Relaxed structures from a DFT study of the Zr vacancy on Si-terminated CrB-type ZrSi(010)

They can include metastable forms and reference structures, such as a clean host or a free molecule. Learned potentials proposed many of the starting structures, and made any amorphous part.

A slab (Si64Zr63), relaxed in r2SCAN with the first 32 atoms held:
127
Lattice="15.0406 0 0 7.5203 15.0758 0 0 0 23" pbc="T T F"
Si 0.94 1.885 6.5
Si 4.7 1.885 6.5
Si 8.46 1.885 6.5
Si 12.22 1.885 6.5
Si 4.7 5.653 6.5
Si 8.46 5.653 6.5
Si 12.22 5.653 6.5
Si 15.981 5.653 6.5
Si 4.7 9.422 6.5
Si 8.46 9.422 6.5
Si 12.22 9.422 6.5
Si 15.981 9.422 6.5
Si 8.46 13.191 6.5
Si 12.22 13.191 6.5
Si 15.981 13.191 6.5
Si 19.741 13.191 6.5
Zr 2.82 0 7.168
Zr 6.58 0 7.168
Zr 10.34 0 7.168
Zr 14.101 0 7.168
Zr 2.82 3.769 7.168
Zr 6.58 3.769 7.168
Zr 10.34 3.769 7.168
Zr 14.101 3.769 7.168
Zr 6.58 7.538 7.168
Zr 10.34 7.538 7.168
Zr 14.101 7.538 7.168
Zr 17.861 7.538 7.168
Zr 6.58 11.307 7.168
Zr 10.34 11.307 7.168
Zr 14.101 11.307 7.168
Zr 17.861 11.307 7.168
Zr 4.704 1.882 9.295
Zr 8.468 1.878 9.293
Zr 12.225 1.876 9.3
Zr 15.971 1.885 9.288
Zr 4.704 5.647 9.292
Zr 12.22 5.648 9.295
Zr 15.976 5.639 9.292
Zr 8.465 5.654 9.293
Zr 4.704 9.418 9.294
Zr 8.464 9.435 9.301
Zr 12.214 9.434 9.304
Zr 15.976 9.419 9.294
Zr 8.454 13.212 9.311
Zr 12.217 13.207 9.303
Zr 15.981 13.19 9.29
Zr 19.739 13.196 9.298
Si 2.814 0.02 9.94
Si 6.587 0.002 9.911
Si 14.096 0.005 9.93
Si 2.82 3.761 9.925
Si 6.587 3.763 9.912
Si 10.346 3.762 9.912
Si 14.1 3.754 9.931
Si 6.586 7.538 9.911
Si 10.342 7.543 9.916
Si 14.095 7.533 9.912
Si 17.86 7.528 9.909
Si 6.581 11.315 9.92
Si 10.335 11.331 9.931
Si 14.095 11.313 9.915
Si 17.859 11.299 9.906
Si 17.866 15.072 9.917
Si 0.918 0.047 11.539
Si 4.719 0.006 11.518
Si 12.22 0.002 11.548
Si 4.725 3.769 11.531
Si 8.473 3.767 11.534
Si 12.221 3.752 11.531
Si 15.98 3.753 11.535
Si 4.705 7.526 11.543
Si 15.975 7.524 11.543
Si 15.978 11.29 11.54
Si 19.735 11.291 11.539
Si 15.987 15.069 11.531
Si 8.468 7.545 11.551
Si 12.218 7.537 11.554
Si 8.464 11.314 11.562
Si 12.197 11.339 11.568
Zr 6.613 1.888 12.142
Zr 10.328 1.875 12.149
Zr 2.82 5.629 12.135
Zr 6.598 5.649 12.118
Zr 10.344 5.649 12.12
Zr 14.106 5.638 12.139
Zr 6.584 9.421 12.132
Zr 10.338 9.435 12.148
Zr 14.087 9.422 12.125
Zr 17.858 9.401 12.123
Zr 14.109 13.188 12.122
Zr 17.855 13.178 12.107
Zr 2.857 1.916 12.159
Zr 14.093 1.897 12.195
Zr 21.615 13.19 12.163
Zr 10.289 13.278 12.216
Zr 15.971 3.786 14.236
Si 8.141 14.115 14.181
Zr 4.795 3.808 14.288
Zr 8.49 3.752 14.311
Zr 12.173 3.794 14.284
Zr 4.693 7.499 14.332
Zr 8.474 7.528 14.334
Zr 12.233 7.527 14.342
Zr 15.966 7.501 14.333
Zr 19.697 11.214 14.31
Zr 16 11.265 14.319
Zr 12.418 15.01 14.31
Zr 19.693 14.999 14.307
Zr 16.005 15.072 14.313
Si 2.289 0.584 14.416
Zr 8.439 11.284 14.357
Zr 12.233 11.312 14.365
Si 17.857 13.165 14.826
Si 6.582 1.894 14.902
Si 10.419 1.864 14.901
Si 2.792 5.544 14.878
Si 6.598 5.633 14.852
Si 10.365 5.638 14.853
Si 14.117 5.566 14.88
Si 6.568 9.361 14.858
Si 10.354 9.417 14.88
Si 14.1 9.41 14.855
Si 17.837 9.352 14.869
Si 14.17 13.138 14.87
Si 10.374 13.297 14.984
Si 21.419 13.058 15.106

A slab (Si64Zr63), relaxed in r2SCAN with the first 32 atoms held:
127
Lattice="15.0406 0 0 7.5203 15.0758 0 0 0 23" pbc="T T F"
Si 0.94 1.885 6.5
Si 4.7 1.885 6.5
Si 8.46 1.885 6.5
Si 12.22 1.885 6.5
Si 4.7 5.653 6.5
Si 8.46 5.653 6.5
Si 12.22 5.653 6.5
Si 15.981 5.653 6.5
Si 4.7 9.422 6.5
Si 8.46 9.422 6.5
Si 12.22 9.422 6.5
Si 15.981 9.422 6.5
Si 8.46 13.191 6.5
Si 12.22 13.191 6.5
Si 15.981 13.191 6.5
Si 19.741 13.191 6.5
Zr 2.82 0 7.168
Zr 6.58 0 7.168
Zr 10.34 0 7.168
Zr 14.101 0 7.168
Zr 2.82 3.769 7.168
Zr 6.58 3.769 7.168
Zr 10.34 3.769 7.168
Zr 14.101 3.769 7.168
Zr 6.58 7.538 7.168
Zr 10.34 7.538 7.168
Zr 14.101 7.538 7.168
Zr 17.861 7.538 7.168
Zr 6.58 11.307 7.168
Zr 10.34 11.307 7.168
Zr 14.101 11.307 7.168
Zr 17.861 11.307 7.168
Zr 4.707 1.887 9.281
Zr 8.471 1.884 9.296
Zr 12.224 1.875 9.311
Zr 15.965 1.873 9.294
Zr 4.694 5.647 9.29
Zr 8.461 5.658 9.296
Zr 12.214 5.661 9.302
Zr 15.972 5.65 9.297
Zr 8.446 9.439 9.298
Zr 12.217 9.43 9.29
Zr 15.981 9.427 9.293
Zr 19.738 9.433 9.294
Zr 8.451 13.189 9.323
Zr 12.226 13.188 9.284
Zr 15.996 13.194 9.3
Zr 19.749 13.186 9.318
Si 2.842 0.002 9.89
Si 6.595 0 9.905
Si 2.81 3.76 9.918
Si 6.583 3.768 9.912
Si 10.341 3.773 9.919
Si 14.094 3.768 9.924
Si 6.572 7.537 9.909
Si 14.092 7.546 9.915
Si 17.853 7.534 9.905
Si 10.332 7.558 9.924
Si 10.343 11.309 9.914
Si 14.112 11.311 9.906
Si 17.867 11.312 9.925
Si 17.876 15.073 9.932
Si 21.596 15.059 9.927
Si 6.576 11.309 9.951
Si 8.467 15.07 11.425
Si 4.734 0.016 11.497
Si 8.472 0.005 11.54
Si 4.686 3.762 11.55
Si 4.673 7.519 11.529
Si 8.444 7.541 11.542
Si 15.971 7.537 11.54
Si 8.471 11.317 11.532
Si 12.242 11.294 11.498
Si 15.987 11.312 11.543
Si 8.456 3.771 11.554
Si 12.216 3.771 11.568
Si 15.958 3.771 11.562
Si 12.189 7.572 11.561
Si 19.76 11.338 11.563
Si 19.773 15.038 11.586
Zr 2.807 1.865 12.123
Zr 6.577 1.884 12.121
Zr 10.345 1.876 12.134
Zr 6.559 5.65 12.122
Zr 17.837 5.645 12.128
Zr 10.315 5.672 12.143
Zr 14.07 5.679 12.128
Zr 6.544 9.388 12.123
Zr 14.103 9.429 12.121
Zr 17.859 9.425 12.112
Zr 10.435 13.205 12.103
Zr 14.126 13.202 12.123
Zr 14.114 1.863 12.185
Zr 10.296 9.473 12.2
Zr 17.857 13.193 12.167
Zr 6.68 13.184 12.339
Si 9.041 14.956 13.801
Si 7.99 10.646 14.022
Zr 12.143 15.062 14.247
Zr 12.149 0.072 14.342
Zr 4.627 3.703 14.331
Zr 8.416 3.75 14.336
Zr 15.89 3.836 14.332
Zr 4.632 7.473 14.302
Zr 15.959 7.545 14.322
Zr 8.376 7.56 14.306
Zr 19.694 11.245 14.319
Zr 12.333 11.298 14.255
Zr 15.973 11.337 14.335
Zr 15.972 15.07 14.324
Zr 12.175 3.822 14.364
Zr 12.136 7.629 14.351
Si 6.522 1.832 14.849
Si 6.519 5.594 14.841
Si 17.831 9.431 14.831
Si 2.569 1.756 14.888
Si 10.327 1.893 14.867
Si 14.087 1.87 14.877
Si 17.807 5.621 14.876
Si 10.282 5.692 14.87
Si 14.014 5.733 14.861
Si 14.097 9.432 14.87
Si 10.176 9.8 14.935
Zr 9.51 12.555 14.901
Si 14.043 13.228 14.88
Si 17.92 13.188 14.926
Si 6.39 9.317 15.021

A slab (Si64Zr63), relaxed in r2SCAN with the first 32 atoms held:
127
Lattice="15.0406 0 0 7.5203 15.0758 0 0 0 23" pbc="T T F"
Si 0.94 1.885 6.5
Si 4.7 1.885 6.5
Si 8.46 1.885 6.5
Si 12.22 1.885 6.5
Si 4.7 5.653 6.5
Si 8.46 5.653 6.5
Si 12.22 5.653 6.5
Si 15.981 5.653 6.5
Si 4.7 9.422 6.5
Si 8.46 9.422 6.5
Si 12.22 9.422 6.5
Si 15.981 9.422 6.5
Si 8.46 13.191 6.5
Si 12.22 13.191 6.5
Si 15.981 13.191 6.5
Si 19.741 13.191 6.5
Zr 2.82 0 7.168
Zr 6.58 0 7.168
Zr 10.34 0 7.168
Zr 14.101 0 7.168
Zr 2.82 3.769 7.168
Zr 6.58 3.769 7.168
Zr 10.34 3.769 7.168
Zr 14.101 3.769 7.168
Zr 6.58 7.538 7.168
Zr 10.34 7.538 7.168
Zr 14.101 7.538 7.168
Zr 17.861 7.538 7.168
Zr 6.58 11.307 7.168
Zr 10.34 11.307 7.168
Zr 14.101 11.307 7.168
Zr 17.861 11.307 7.168
Zr 4.71 1.89 9.285
Zr 8.471 1.884 9.289
Zr 12.219 1.873 9.303
Zr 15.97 1.874 9.296
Zr 4.696 5.641 9.287
Zr 15.97 5.64 9.293
Zr 8.468 5.66 9.293
Zr 12.215 5.657 9.299
Zr 8.452 9.437 9.303
Zr 12.209 9.439 9.297
Zr 15.975 9.421 9.291
Zr 19.739 9.427 9.291
Zr 8.455 13.204 9.317
Zr 12.215 13.205 9.301
Zr 15.991 13.187 9.294
Zr 19.748 13.179 9.311
Si 2.822 0.027 9.923
Si 6.597 0.003 9.905
Si 2.812 3.755 9.926
Si 6.588 3.769 9.908
Si 10.345 3.771 9.915
Si 14.096 3.755 9.929
Si 6.575 7.535 9.905
Si 14.088 7.541 9.913
Si 17.851 7.526 9.9
Si 10.338 7.558 9.923
Si 6.583 11.305 9.95
Si 10.33 11.327 9.927
Si 14.101 11.314 9.908
Si 17.864 11.302 9.919
Si 17.867 15.066 9.913
Si 21.618 15.062 9.942
Si 0.942 0.006 11.527
Si 4.752 0.034 11.498
Si 4.705 3.759 11.53
Si 8.474 3.78 11.54
Si 4.676 7.506 11.526
Si 8.456 7.541 11.541
Si 15.965 7.524 11.537
Si 12.224 11.323 11.521
Si 15.985 11.298 11.536
Si 19.738 15.047 11.537
Si 16.001 15.074 11.53
Si 15.957 3.741 11.557
Si 12.213 3.766 11.557
Si 12.195 7.571 11.563
Si 8.477 11.349 11.586
Si 19.742 11.304 11.557
Zr 6.62 1.894 12.134
Zr 10.344 1.876 12.129
Zr 17.834 5.623 12.141
Zr 6.577 5.652 12.116
Zr 14.076 5.659 12.125
Zr 6.549 9.385 12.119
Zr 14.097 9.429 12.121
Zr 17.849 9.403 12.11
Zr 14.14 13.201 12.125
Zr 10.403 13.278 12.125
Zr 2.843 1.883 12.154
Zr 14.087 1.851 12.179
Zr 10.33 5.675 12.151
Zr 10.296 9.481 12.205
Zr 17.856 13.174 12.153
Zr 6.605 13.176 12.276
Si 8.035 10.562 14.06
Si 7.436 14.895 14.231
Zr 12.144 0.056 14.309
Zr 4.761 3.803 14.293
Zr 8.462 3.769 14.323
Zr 12.169 3.779 14.346
Zr 15.876 3.787 14.291
Zr 4.625 7.445 14.299
Zr 15.961 7.516 14.312
Zr 8.411 7.565 14.309
Zr 12.172 7.599 14.348
Zr 19.678 11.209 14.31
Zr 12.339 11.32 14.289
Zr 16.003 11.3 14.318
Zr 12.347 14.985 14.26
Zr 15.997 15.064 14.31
Si 2.227 0.342 14.376
Si 6.567 5.625 14.838
Si 14.046 5.676 14.845
Si 17.833 9.389 14.833
Zr 9.339 12.737 14.806
Si 6.536 1.866 14.877
Si 10.309 1.889 14.865
Si 2.772 5.535 14.894
Si 10.307 5.7 14.887
Si 14.097 9.421 14.861
Si 10.19 9.85 14.947
Si 14.131 13.171 14.908
Si 17.933 13.172 14.908
Si 14.051 1.871 14.993
Si 6.38 9.283 15.015

A slab (Si64Zr63), relaxed in r2SCAN with the first 32 atoms held:
127
Lattice="15.0406 0 0 7.5203 15.0758 0 0 0 23" pbc="T T F"
Si 0.94 1.885 6.5
Si 4.7 1.885 6.5
Si 8.46 1.885 6.5
Si 12.22 1.885 6.5
Si 4.7 5.653 6.5
Si 8.46 5.653 6.5
Si 12.22 5.653 6.5
Si 15.981 5.653 6.5
Si 4.7 9.422 6.5
Si 8.46 9.422 6.5
Si 12.22 9.422 6.5
Si 15.981 9.422 6.5
Si 8.46 13.191 6.5
Si 12.22 13.191 6.5
Si 15.981 13.191 6.5
Si 19.741 13.191 6.5
Zr 2.82 0 7.168
Zr 6.58 0 7.168
Zr 10.34 0 7.168
Zr 14.101 0 7.168
Zr 2.82 3.769 7.168
Zr 6.58 3.769 7.168
Zr 10.34 3.769 7.168
Zr 14.101 3.769 7.168
Zr 6.58 7.538 7.168
Zr 10.34 7.538 7.168
Zr 14.101 7.538 7.168
Zr 17.861 7.538 7.168
Zr 6.58 11.307 7.168
Zr 10.34 11.307 7.168
Zr 14.101 11.307 7.168
Zr 17.861 11.307 7.168
Zr 0.939 1.868 9.305
Zr 4.7 1.871 9.311
Zr 8.47 1.886 9.292
Zr 12.234 1.872 9.301
Zr 4.691 5.643 9.3
Zr 12.23 5.648 9.298
Zr 15.989 5.633 9.304
Zr 8.463 5.653 9.289
Zr 8.463 9.428 9.287
Zr 12.226 9.429 9.291
Zr 15.977 9.434 9.298
Zr 19.73 9.427 9.296
Zr 8.455 13.194 9.297
Zr 12.211 13.208 9.289
Zr 15.973 13.207 9.3
Zr 19.735 13.2 9.297
Si 6.582 0.014 9.92
Si 10.349 0.004 9.922
Si 2.828 3.741 9.947
Si 6.581 3.77 9.914
Si 10.354 3.766 9.909
Si 14.111 3.751 9.927
Si 6.576 7.542 9.908
Si 10.347 7.538 9.906
Si 14.109 7.537 9.912
Si 17.854 7.535 9.915
Si 6.566 11.31 9.919
Si 10.339 11.311 9.915
Si 14.095 11.331 9.921
Si 17.851 11.322 9.919
Si 10.329 15.072 9.923
Si 21.625 15.068 9.93
Si 8.46 0.005 11.527
Si 8.483 3.792 11.531
Si 8.461 7.545 11.539
Si 12.234 7.543 11.542
Si 8.436 11.269 11.503
Si 12.215 11.314 11.52
Si 19.719 11.317 11.539
Si 8.466 15.072 11.525
Si 12.198 15.064 11.51
Si 12.236 0.001 11.553
Si 4.708 3.762 11.559
Si 12.244 3.752 11.556
Si 16.008 3.752 11.553
Si 4.687 7.543 11.552
Si 15.984 7.534 11.552
Si 15.959 11.341 11.553
Zr 6.627 1.914 12.118
Zr 10.343 1.879 12.12
Zr 14.118 5.647 12.127
Zr 6.585 5.665 12.113
Zr 10.36 5.662 12.123
Zr 6.561 9.429 12.139
Zr 10.339 9.418 12.124
Zr 14.102 9.432 12.126
Zr 17.837 9.443 12.123
Zr 10.27 13.15 12.148
Zr 14.156 1.854 12.194
Zr 2.83 5.644 12.164
Zr 14.073 13.238 12.196
Zr 17.836 13.213 12.162
Zr 21.597 13.167 12.151
Zr 2.868 1.825 12.296
Si 5.359 0.461 14.024
Zr 8.544 11.216 14.249
Zr 8.428 0.038 14.299
Zr 12.197 0.038 14.305
Si 1.177 1.066 14.296
Zr 4.798 3.817 14.307
Zr 8.53 3.822 14.298
Zr 15.921 3.831 14.314
Zr 8.455 7.546 14.325
Zr 12.244 7.543 14.327
Zr 4.677 7.574 14.34
Zr 15.997 7.555 14.333
Zr 12.207 11.208 14.28
Zr 19.655 11.286 14.29
Zr 15.922 11.396 14.328
Si 8.119 13.832 14.311
Zr 12.238 3.787 14.354
Si 10.376 1.881 14.846
Si 6.577 5.688 14.831
Si 17.816 9.486 14.85
Si 2.836 5.601 14.91
Si 10.375 5.69 14.865
Si 14.115 5.688 14.855
Si 10.351 9.416 14.897
Si 6.575 9.495 14.877
Si 14.112 9.454 14.867
Si 17.877 13.231 14.927
Si 13.633 13.391 14.933
Zr 10.772 14.171 14.894
Si 14.106 1.892 15.002
Si 6.701 2.051 15.015

A slab (Si64Zr63), relaxed in r2SCAN with the first 32 atoms held:
127
Lattice="15.0406 0 0 7.5203 15.0758 0 0 0 23" pbc="T T F"
Si 0.94 1.885 6.5
Si 4.7 1.885 6.5
Si 8.46 1.885 6.5
Si 12.22 1.885 6.5
Si 4.7 5.653 6.5
Si 8.46 5.653 6.5
Si 12.22 5.653 6.5
Si 15.981 5.653 6.5
Si 4.7 9.422 6.5
Si 8.46 9.422 6.5
Si 12.22 9.422 6.5
Si 15.981 9.422 6.5
Si 8.46 13.191 6.5
Si 12.22 13.191 6.5
Si 15.981 13.191 6.5
Si 19.741 13.191 6.5
Zr 2.82 0 7.168
Zr 6.58 0 7.168
Zr 10.34 0 7.168
Zr 14.101 0 7.168
Zr 2.82 3.769 7.168
Zr 6.58 3.769 7.168
Zr 10.34 3.769 7.168
Zr 14.101 3.769 7.168
Zr 6.58 7.538 7.168
Zr 10.34 7.538 7.168
Zr 14.101 7.538 7.168
Zr 17.861 7.538 7.168
Zr 6.58 11.307 7.168
Zr 10.34 11.307 7.168
Zr 14.101 11.307 7.168
Zr 17.861 11.307 7.168
Zr 0.937 1.877 9.295
Zr 4.694 1.872 9.304
Zr 8.455 1.879 9.297
Zr 12.217 1.884 9.296
Zr 4.696 5.646 9.302
Zr 15.984 5.646 9.299
Zr 8.454 5.653 9.299
Zr 12.217 5.656 9.294
Zr 4.705 9.43 9.302
Zr 8.457 9.431 9.299
Zr 12.224 9.42 9.294
Zr 15.987 9.423 9.299
Zr 8.463 13.199 9.295
Zr 12.225 13.193 9.296
Zr 15.986 13.197 9.297
Zr 19.747 13.204 9.304
Si 10.34 0.004 9.917
Si 14.098 0.009 9.917
Si 2.816 3.752 9.927
Si 6.573 3.76 9.918
Si 10.333 3.769 9.913
Si 14.097 3.768 9.92
Si 6.577 7.539 9.918
Si 10.335 7.542 9.912
Si 14.106 7.534 9.912
Si 17.864 7.537 9.918
Si 6.584 11.324 9.927
Si 10.344 11.308 9.92
Si 14.107 11.308 9.913
Si 17.868 11.316 9.918
Si 10.344 15.067 9.917
Si 14.101 15.072 9.917
Si 0.941 0.001 11.487
Si 8.46 0 11.54
Si 12.216 0.005 11.537
Si 8.449 3.766 11.549
Si 12.201 3.78 11.533
Si 15.981 3.758 11.545
Si 12.221 7.538 11.55
Si 8.46 11.318 11.545
Si 12.24 11.296 11.533
Si 15.992 11.31 11.549
Si 12.225 15.071 11.537
Si 4.688 3.744 11.556
Si 4.7 7.538 11.56
Si 8.45 7.545 11.556
Si 15.991 7.531 11.555
Si 19.753 11.332 11.556
Zr 6.581 1.871 12.14
Zr 10.323 1.889 12.143
Zr 14.064 1.907 12.121
Zr 2.819 5.637 12.138
Zr 6.566 5.645 12.132
Zr 14.101 5.642 12.139
Zr 10.327 5.658 12.124
Zr 6.581 9.439 12.138
Zr 10.341 9.434 12.139
Zr 14.114 9.418 12.124
Zr 17.875 9.431 12.132
Zr 10.377 13.169 12.121
Zr 14.118 13.187 12.142
Zr 17.86 13.204 12.14
Zr 2.806 1.849 12.174
Zr 21.636 13.23 12.175
Zr 8.46 0 14.315
Zr 12.252 0.022 14.298
Zr 4.679 3.729 14.335
Zr 8.435 3.733 14.333
Zr 15.968 3.733 14.294
Zr 12.152 3.83 14.292
Zr 4.7 7.538 14.341
Zr 8.44 7.524 14.34
Zr 12.221 7.537 14.333
Zr 16.001 7.552 14.34
Zr 12.289 11.246 14.292
Zr 8.472 11.339 14.295
Zr 16.005 11.342 14.333
Zr 19.764 11.348 14.336
Zr 12.188 15.052 14.297
Si 15.068 0.905 14.441
Si 9.367 14.159 14.446
Si 6.509 1.837 14.877
Si 10.406 1.876 14.895
Si 2.79 5.589 14.864
Si 6.54 5.612 14.861
Si 10.325 5.644 14.854
Si 14.116 5.596 14.881
Si 14.116 9.432 14.854
Si 6.609 9.485 14.864
Si 10.326 9.479 14.881
Si 17.901 9.464 14.862
Si 14.035 13.2 14.895
Si 17.93 13.238 14.877
Si 2.397 1.457 14.951
Si 6.995 13.608 14.953

A slab (Si64Zr63), relaxed in r2SCAN with the first 32 atoms held:
127
Lattice="15.0406 0 0 7.5203 15.0758 0 0 0 23" pbc="T T F"
Si 0.94 1.885 6.5
Si 4.7 1.885 6.5
Si 8.46 1.885 6.5
Si 12.22 1.885 6.5
Si 4.7 5.653 6.5
Si 8.46 5.653 6.5
Si 12.22 5.653 6.5
Si 15.981 5.653 6.5
Si 4.7 9.422 6.5
Si 8.46 9.422 6.5
Si 12.22 9.422 6.5
Si 15.981 9.422 6.5
Si 8.46 13.191 6.5
Si 12.22 13.191 6.5
Si 15.981 13.191 6.5
Si 19.741 13.191 6.5
Zr 2.82 0 7.168
Zr 6.58 0 7.168
Zr 10.34 0 7.168
Zr 14.101 0 7.168
Zr 2.82 3.769 7.168
Zr 6.58 3.769 7.168
Zr 10.34 3.769 7.168
Zr 14.101 3.769 7.168
Zr 6.58 7.538 7.168
Zr 10.34 7.538 7.168
Zr 14.101 7.538 7.168
Zr 17.861 7.538 7.168
Zr 6.58 11.307 7.168
Zr 10.34 11.307 7.168
Zr 14.101 11.307 7.168
Zr 17.861 11.307 7.168
Zr 0.931 1.869 9.303
Zr 4.689 1.868 9.297
Zr 8.454 1.886 9.291
Zr 12.219 1.88 9.291
Zr 4.694 5.65 9.299
Zr 15.989 5.647 9.293
Zr 8.45 5.667 9.293
Zr 12.216 5.666 9.287
Zr 8.449 9.433 9.296
Zr 12.23 9.417 9.285
Zr 15.992 9.423 9.289
Zr 19.74 9.434 9.302
Zr 8.455 13.179 9.318
Zr 12.216 13.178 9.301
Zr 15.991 13.196 9.294
Zr 19.748 13.204 9.311
Si 10.344 0.005 9.919
Si 14.104 0.002 9.949
Si 2.817 3.749 9.924
Si 6.568 3.766 9.913
Si 10.331 3.781 9.9
Si 14.096 3.773 9.905
Si 14.108 7.538 9.908
Si 17.865 7.535 9.915
Si 6.575 7.552 9.929
Si 10.332 7.552 9.926
Si 6.578 11.321 9.942
Si 10.343 11.28 9.922
Si 14.117 11.304 9.904
Si 17.867 11.317 9.913
Si 10.33 15.056 9.927
Si 14.101 15.069 9.908
Si 8.466 0.009 11.536
Si 8.445 3.783 11.537
Si 12.196 3.801 11.526
Si 15.976 3.765 11.541
Si 12.225 7.548 11.53
Si 15.995 7.527 11.539
Si 8.462 11.3 11.528
Si 12.273 11.273 11.498
Si 16.001 11.309 11.53
Si 19.738 11.336 11.537
Si 12.224 15.059 11.521
Si 12.222 0.003 11.556
Si 4.675 3.735 11.563
Si 4.692 7.54 11.556
Si 8.436 7.566 11.557
Si 8.478 15.034 11.586
Zr 6.577 1.878 12.121
Zr 10.329 1.905 12.109
Zr 14.069 1.922 12.119
Zr 6.555 5.648 12.125
Zr 10.313 5.684 12.142
Zr 14.098 5.655 12.116
Zr 14.141 9.413 12.134
Zr 17.864 9.43 12.129
Zr 10.404 13.104 12.126
Zr 14.14 13.182 12.125
Zr 2.777 1.826 12.206
Zr 2.81 5.632 12.151
Zr 10.364 9.424 12.154
Zr 6.565 9.455 12.177
Zr 17.857 13.209 12.153
Zr 6.606 13.207 12.277
Si 0.51 0.743 14.063
Si 7.441 11.481 14.223
Zr 8.484 0.007 14.317
Zr 12.16 0.099 14.31
Zr 4.652 3.708 14.348
Zr 15.932 3.741 14.308
Zr 8.441 3.791 14.312
Zr 12.146 3.863 14.299
Zr 4.649 7.527 14.345
Zr 8.354 7.517 14.292
Zr 12.282 7.504 14.293
Zr 15.984 7.538 14.323
Zr 15.998 11.319 14.31
Zr 19.666 11.251 14.309
Zr 12.351 11.398 14.26
Zr 12.34 15.062 14.289
Si 9.753 10.965 14.376
Si 10.314 1.918 14.832
Si 6.525 5.63 14.845
Si 14.088 5.682 14.837
Zr 9.336 13.644 14.804
Si 2.668 1.453 14.946
Si 6.577 1.885 14.861
Si 17.828 5.605 14.886
Si 10.293 5.773 14.894
Si 14.059 9.441 14.878
Si 17.831 9.418 14.864
Si 14.134 13.213 14.908
Si 17.936 13.211 14.908
Si 13.9 2.027 15.016
Si 6.531 9.435 14.992

A slab (Si64Zr63), relaxed in r2SCAN with the first 32 atoms held:
127
Lattice="15.0406 0 0 7.5203 15.0758 0 0 0 23" pbc="T T F"
Si 0.94 1.885 6.5
Si 4.7 1.885 6.5
Si 8.46 1.885 6.5
Si 12.22 1.885 6.5
Si 4.7 5.653 6.5
Si 8.46 5.653 6.5
Si 12.22 5.653 6.5
Si 15.981 5.653 6.5
Si 4.7 9.422 6.5
Si 8.46 9.422 6.5
Si 12.22 9.422 6.5
Si 15.981 9.422 6.5
Si 8.46 13.191 6.5
Si 12.22 13.191 6.5
Si 15.981 13.191 6.5
Si 19.741 13.191 6.5
Zr 2.82 0 7.168
Zr 6.58 0 7.168
Zr 10.34 0 7.168
Zr 14.101 0 7.168
Zr 2.82 3.769 7.168
Zr 6.58 3.769 7.168
Zr 10.34 3.769 7.168
Zr 14.101 3.769 7.168
Zr 6.58 7.538 7.168
Zr 10.34 7.538 7.168
Zr 14.101 7.538 7.168
Zr 17.861 7.538 7.168
Zr 6.58 11.307 7.168
Zr 10.34 11.307 7.168
Zr 14.101 11.307 7.168
Zr 17.861 11.307 7.168
Zr 0.941 1.882 9.323
Zr 4.699 1.882 9.323
Zr 8.457 1.875 9.301
Zr 12.224 1.875 9.301
Zr 8.464 5.649 9.294
Zr 12.217 5.649 9.294
Zr 4.706 5.656 9.285
Zr 15.975 5.656 9.285
Zr 8.454 9.42 9.285
Zr 12.226 9.42 9.285
Zr 15.984 9.428 9.295
Zr 19.737 9.428 9.295
Zr 8.462 13.194 9.322
Zr 12.219 13.194 9.322
Zr 15.977 13.201 9.301
Zr 19.745 13.201 9.301
Si 2.82 0 9.91
Si 10.341 0 9.914
Si 2.82 3.793 9.903
Si 6.588 3.764 9.915
Si 10.341 3.761 9.917
Si 14.093 3.764 9.915
Si 6.58 7.538 9.908
Si 10.341 7.54 9.906
Si 14.101 7.538 9.908
Si 17.861 7.536 9.907
Si 6.573 11.312 9.915
Si 10.34 11.282 9.903
Si 14.108 11.312 9.915
Si 17.861 11.316 9.917
Si 6.564 0 9.952
Si 14.117 0 9.952
Si 8.46 0.001 11.545
Si 12.221 0.001 11.545
Si 4.745 3.812 11.524
Si 8.458 3.757 11.544
Si 12.223 3.757 11.544
Si 15.936 3.812 11.524
Si 4.694 7.534 11.541
Si 8.466 7.543 11.54
Si 12.214 7.543 11.54
Si 15.987 7.534 11.541
Si 8.416 11.264 11.523
Si 12.265 11.264 11.523
Si 15.978 11.321 11.545
Si 19.744 11.32 11.545
Si 1.043 0 11.736
Si 4.597 0 11.736
Zr 2.82 2.045 12.032
Zr 10.341 13.031 12.029
Zr 10.341 1.881 12.138
Zr 6.602 5.668 12.114
Zr 10.341 5.652 12.128
Zr 14.079 5.668 12.114
Zr 17.861 5.659 12.133
Zr 6.559 9.409 12.115
Zr 10.341 9.417 12.133
Zr 14.122 9.409 12.115
Zr 17.861 9.425 12.128
Zr 17.861 13.196 12.139
Zr 6.567 1.866 12.18
Zr 14.114 1.866 12.18
Zr 6.594 13.212 12.181
Zr 14.087 13.212 12.18
Zr 10.341 15.071 14.099
Si 0.076 0.005 14.342
Si 5.564 0.006 14.343
Zr 8.471 0.001 14.327
Zr 12.21 0.001 14.327
Zr 4.723 3.809 14.277
Zr 8.497 3.782 14.328
Zr 12.185 3.781 14.328
Zr 15.958 3.809 14.277
Zr 4.698 7.535 14.328
Zr 8.462 7.543 14.327
Zr 12.219 7.543 14.327
Zr 15.983 7.535 14.328
Zr 8.439 11.267 14.277
Zr 12.242 11.267 14.277
Zr 16.016 11.298 14.329
Zr 19.706 11.298 14.329
Si 6.569 5.657 14.833
Si 14.113 5.657 14.833
Si 6.591 9.421 14.834
Si 14.09 9.421 14.834
Si 10.341 1.891 14.877
Si 2.82 5.596 14.889
Si 10.341 5.672 14.868
Si 17.861 9.408 14.868
Si 10.341 9.48 14.889
Si 17.861 13.187 14.878
Si 6.607 1.989 14.986
Si 14.075 1.988 14.986
Si 6.56 13.093 14.984
Si 14.121 13.093 14.984
